Relaxed point defects in TaTe4 (P4/ncc)

Each is one defect in a periodic cell, named by the atoms that it adds and removes. Nearby atoms may have rearranged, and its site needn't be the most stable one. Unless it was free, the lattice is the bulk crystal's, which may come from another functional.

One interstitial C atom (CTa24Te96), relaxed in r2SCAN with the lattice free:
121
Lattice="-9.3975 -9.3632 -0.0109 -9.372 9.3376 -0.0001 0.0262 28.0389 -20.8086" pbc="T T T"
Te -10.858 23.468 -20.767
Te -13.936 24.822 -20.761
Te -4.572 24.833 -20.762
Te -9.502 26.549 -20.765
Te -12.592 27.893 -20.758
Te -3.201 27.922 -20.726
Te -10.85 32.815 -20.734
Te -9.5 35.898 -20.716
Ta -7.036 21.019 -19.401
Ta -7.028 30.366 -19.379
Ta -11.714 25.678 -19.068
Ta -2.368 25.691 -19.077
Te -14.418 20.085 -17.366
Te -5.036 20.123 -17.38
Te -9.03 21.865 -17.357
Te -15.54 23.002 -17.37
Te -6.159 23.016 -17.371
Te -12.548 23.431 -17.408
Te -3.214 23.444 -17.409
Te -9.461 24.846 -17.416
Te -13.949 26.49 -17.391
Te -4.647 26.493 -17.415
Te -10.883 27.926 -17.408
Te -7.911 28.369 -17.361
Te -9.568 15.552 -17.324
Te -10.903 18.495 -17.292
Te -7.885 19.012 -17.325
Te -9.022 31.289 -17.341
Ta -11.691 25.669 -15.932
Ta -11.873 16.272 -15.816
Ta -16.404 21.005 -15.34
Ta -6.995 21.027 -15.323
Te -10.812 14.302 -13.887
Te -13.904 15.425 -13.882
Te -4.315 15.467 -13.873
C -10.773 16.501 -13.908
Te -8.711 17.221 -13.912
Te -3.073 18.334 -13.877
Te -12.71 18.357 -13.897
Te -10.841 23.675 -13.873
Te -9.664 26.55 -13.875
Te -9.25 10.833 -13.835
Te -7.813 13.888 -13.841
Te -15.614 18.764 -13.837
Te -6.005 18.866 -13.824
Te -9.179 20.035 -13.831
Te -14.169 21.832 -13.84
Te -4.754 21.869 -13.83
Te -7.882 23.223 -13.83
Ta -7.03 11.671 -12.155
Ta -6.986 21.025 -12.15
Ta -11.85 16.296 -11.987
Ta -2.312 16.34 -11.827
Te -7.899 9.45 -10.465
Te -4.816 10.801 -10.475
Te -9.252 12.555 -10.488
Te -15.58 13.892 -10.472
Te -6.178 13.897 -10.473
Te -10.812 18.464 -10.471
Te -7.825 18.806 -10.485
Te -9.243 21.839 -10.479
Te -14.182 10.819 -10.449
Te -9.592 15.505 -10.446
Te -9.525 6.083 -10.341
Te -10.83 9.192 -10.347
Te -3.23 14.149 -10.333
Te -12.661 14.155 -10.35
Te -13.969 17.219 -10.347
Te -4.52 17.241 -10.347
Ta -16.422 11.664 -8.986
Ta -7.04 11.678 -8.985
Ta -11.726 6.989 -8.654
Ta -11.744 16.347 -8.638
Te -9.037 1.401 -6.959
Te -10.935 4.736 -6.985
Te -13.99 6.203 -6.993
Te -4.623 6.219 -6.989
Te -9.47 7.79 -6.989
Te -12.533 9.248 -6.994
Te -3.141 9.278 -7.021
Te -6.123 9.701 -6.953
Te -9.024 10.766 -6.952
Te -7.95 13.658 -6.956
Te -10.93 14.086 -7.016
Te -9.466 17.137 -7.025
Te -7.961 4.305 -6.947
Te -15.519 9.688 -6.946
Te -14.438 12.586 -6.945
Te -5.055 12.593 -6.949
Ta -11.731 6.997 -5.512
Ta -2.352 7.012 -5.536
Ta -7.055 2.33 -4.903
Ta -7.039 11.678 -4.904
Te -9.771 -3.263 -3.492
Te -10.837 -0.37 -3.488
Te -12.647 5.017 -3.463
Te -3.262 5.028 -3.478
Te -9.758 6.09 -3.456
Te -13.713 7.907 -3.463
Te -4.329 7.919 -3.476
Te -10.823 8.981 -3.459
Te -7.857 0.073 -3.426
Te -14.179 1.521 -3.437
Te -4.797 1.536 -3.425
Te -9.311 3.123 -3.424
Te -15.632 4.571 -3.438
Te -6.247 4.586 -3.423
Te -7.844 9.42 -3.427
Te -9.297 12.471 -3.429
Ta -16.44 2.314 -1.777
Ta -7.053 2.33 -1.764
Ta -11.746 -2.353 -1.445
Ta -11.739 6.999 -1.411
Te -9.272 -7.909 -0.07
Te -7.948 -4.818 -0.085
Te -15.563 0.107 -0.081
Te -6.167 0.127 -0.07
Te -9.261 1.448 -0.07
Te -14.228 3.196 -0.086
Te -4.848 3.209 -0.068
Te -7.936 4.532 -0.066
